Relaxed crystal structures

N3S4O2F (P21/c), relaxed in r2SCAN+rVV10:
{"group": "P2_1/c", "cell": {"a": 7.832, "b": 5.245, "c": 16.455, "beta": 112.09}, "sites": [["N", "4e", 0.1134, 0.1683, 0.2234], ["N", "4e", 0.2234, 0.0019, 0.541], ["N", "4e", 0.294, 0.5635, 0.2134], ["S", "4e", 0.0323, 0.729, 0.8692], ["S", "4e", 0.1443, 0.5879, 0.1131], ["S", "4e", 0.2963, 0.182, 0.7707], ["S", "4e", 0.3447, 0.2486, 0.0483], ["O", "4e", 0.3181, 0.1614, 0.9625], ["O", "4e", 0.3432, 0.0722, 0.1146], ["F", "4e", 0.4542, 0.6358, 0.914]]}

MnTaO2N (Cc), relaxed in r2SCAN+rVV10:
{"group": "Cc", "cell": {"a": 9.821, "b": 5.315, "c": 5.677, "beta": 129.63}, "sites": [["Ta", "4a", 0.007, 0.2351, 0.993], ["Mn", "4a", 0.7133, 0.2616, 0.2487], ["O", "4a", 0.7596, 0.1208, 0.6995], ["O", "4a", 0.9578, 0.5643, 0.0861], ["N", "4a", 0.0814, 0.0435, 0.337]]}

Pd2Ta5Mo2N6 (P3m1), relaxed in r2SCAN+rVV10:
{"group": "P3m1", "cell": {"a": 2.901, "c": 23.768}, "sites": [["Ta", "1a", 0, 0, 0], ["Ta", "1a", 0, 0, 0.1216], ["Ta", "1a", 0, 0, 0.2434], ["Ta", "1a", 0, 0, 0.7567], ["Ta", "1a", 0, 0, 0.8784], ["Mo", "1a", 0, 0, 0.3624], ["Mo", "1a", 0, 0, 0.6378], ["Pd", "1c", "2/3", "1/3", 0.4545], ["Pd", "1b", "1/3", "2/3", 0.55], ["N", "1b", "1/3", "2/3", 0.0608], ["N", "1b", "1/3", "2/3", 0.1824], ["N", "1b", "1/3", "2/3", 0.303], ["N", "1b", "1/3", "2/3", 0.6966], ["N", "1b", "1/3", "2/3", 0.8176], ["N", "1b", "1/3", "2/3", 0.9392]]}

Pd2V5Mo2N6 (P3m1), relaxed in r2SCAN+rVV10:
{"group": "P3m1", "cell": {"a": 2.751, "c": 22.764}, "sites": [["V", "1a", 0, 0, 0], ["V", "1a", 0, 0, 0.1152], ["V", "1a", 0, 0, 0.2304], ["V", "1a", 0, 0, 0.7697], ["V", "1a", 0, 0, 0.8849], ["Mo", "1a", 0, 0, 0.3509], ["Mo", "1a", 0, 0, 0.6496], ["Pd", "1c", "2/3", "1/3", 0.4504], ["Pd", "1b", "1/3", "2/3", 0.553], ["N", "1b", "1/3", "2/3", 0.0577], ["N", "1b", "1/3", "2/3", 0.1732], ["N", "1b", "1/3", "2/3", 0.2879], ["N", "1b", "1/3", "2/3", 0.7117], ["N", "1b", "1/3", "2/3", 0.8267], ["N", "1b", "1/3", "2/3", 0.9423]]}

Pd2Nb5Mo2N6 (P3m1), relaxed in r2SCAN+rVV10:
{"group": "P3m1", "cell": {"a": 2.911, "c": 23.743}, "sites": [["Nb", "1a", 0, 0, 0], ["Nb", "1a", 0, 0, 0.1215], ["Nb", "1a", 0, 0, 0.2433], ["Nb", "1a", 0, 0, 0.7568], ["Nb", "1a", 0, 0, 0.8785], ["Mo", "1a", 0, 0, 0.3621], ["Mo", "1a", 0, 0, 0.638], ["Pd", "1c", "2/3", "1/3", 0.4547], ["Pd", "1b", "1/3", "2/3", 0.5501], ["N", "1b", "1/3", "2/3", 0.0608], ["N", "1b", "1/3", "2/3", 0.1826], ["N", "1b", "1/3", "2/3", 0.3039], ["N", "1b", "1/3", "2/3", 0.6957], ["N", "1b", "1/3", "2/3", 0.8174], ["N", "1b", "1/3", "2/3", 0.9391]]}

Pd2Nb5Mo2N6 (R3m), relaxed in r2SCAN+rVV10:
{"group": "R3m", "cell": {"a": 2.917, "c": 70.799}, "sites": [["Nb", "3a", 0, 0, 0], ["Nb", "3a", 0, 0, 0.0407], ["Nb", "3a", 0, 0, 0.0815], ["Nb", "3a", 0, 0, 0.9185], ["Nb", "3a", 0, 0, 0.9593], ["Mo", "3a", 0, 0, 0.1213], ["Mo", "3a", 0, 0, 0.8787], ["Pd", "3a", 0, 0, 0.4838], ["Pd", "3a", 0, 0, 0.1826], ["N", "3a", 0, 0, 0.3537], ["N", "3a", 0, 0, 0.3945], ["N", "3a", 0, 0, 0.4353], ["N", "3a", 0, 0, 0.3129], ["N", "3a", 0, 0, 0.2722], ["N", "3a", 0, 0, 0.2313]]}

Pd2Nb5W2N6 (R3m), relaxed in r2SCAN+rVV10:
{"group": "R3m", "cell": {"a": 2.915, "c": 71.003}, "sites": [["Nb", "3a", 0, 0, 0], ["Nb", "3a", 0, 0, 0.0406], ["Nb", "3a", 0, 0, 0.0813], ["Nb", "3a", 0, 0, 0.9187], ["Nb", "3a", 0, 0, 0.9594], ["W", "3a", 0, 0, 0.1213], ["W", "3a", 0, 0, 0.8787], ["Pd", "3a", 0, 0, 0.4837], ["Pd", "3a", 0, 0, 0.1828], ["N", "3a", 0, 0, 0.3537], ["N", "3a", 0, 0, 0.3944], ["N", "3a", 0, 0, 0.4353], ["N", "3a", 0, 0, 0.313], ["N", "3a", 0, 0, 0.2723], ["N", "3a", 0, 0, 0.2313]]}

Pd2Ta5Mo2N6 (R3m), relaxed in r2SCAN+rVV10:
{"group": "R3m", "cell": {"a": 2.907, "c": 70.91}, "sites": [["Ta", "3a", 0, 0, 0], ["Ta", "3a", 0, 0, 0.0407], ["Ta", "3a", 0, 0, 0.0815], ["Ta", "3a", 0, 0, 0.9185], ["Ta", "3a", 0, 0, 0.9593], ["Mo", "3a", 0, 0, 0.1213], ["Mo", "3a", 0, 0, 0.8787], ["Pd", "3a", 0, 0, 0.4838], ["Pd", "3a", 0, 0, 0.1826], ["N", "3a", 0, 0, 0.3537], ["N", "3a", 0, 0, 0.3944], ["N", "3a", 0, 0, 0.435], ["N", "3a", 0, 0, 0.313], ["N", "3a", 0, 0, 0.2722], ["N", "3a", 0, 0, 0.2317]]}

Pd2Ta5Mo2N6 (P63/mmc), relaxed in r2SCAN+rVV10:
{"group": "P6_3/mmc", "cell": {"a": 2.906, "c": 47.31}, "sites": [["Ta", "2b", 0, 0, 0.25], ["Ta", "4e", 0, 0, 0.189], ["Ta", "4e", 0, 0, 0.1278], ["Mo", "4e", 0, 0, 0.0682], ["Pd", "4f", "1/3", "2/3", 0.0242], ["N", "4f", "1/3", "2/3", 0.2195], ["N", "4f", "1/3", "2/3", 0.1584], ["N", "4f", "1/3", "2/3", 0.0977]]}

Pd2Ta5Mo2N6 (R3m), no spin, relaxed in r2SCAN+rVV10:
{"group": "R3m", "cell": {"a": 2.907, "c": 71.196}, "sites": [["Ta", "3a", 0, 0, 0], ["Mo", "3a", 0, 0, 0.0399], ["Ta", "3a", 0, 0, 0.0798], ["Ta", "3a", 0, 0, 0.9202], ["Mo", "3a", 0, 0, 0.9601], ["Ta", "3a", 0, 0, 0.1205], ["Ta", "3a", 0, 0, 0.8795], ["Pd", "3a", 0, 0, 0.4836], ["Pd", "3a", 0, 0, 0.1828], ["N", "3a", 0, 0, 0.3533], ["N", "3a", 0, 0, 0.3929], ["N", "3a", 0, 0, 0.4329], ["N", "3a", 0, 0, 0.3134], ["N", "3a", 0, 0, 0.2738], ["N", "3a", 0, 0, 0.2337]]}
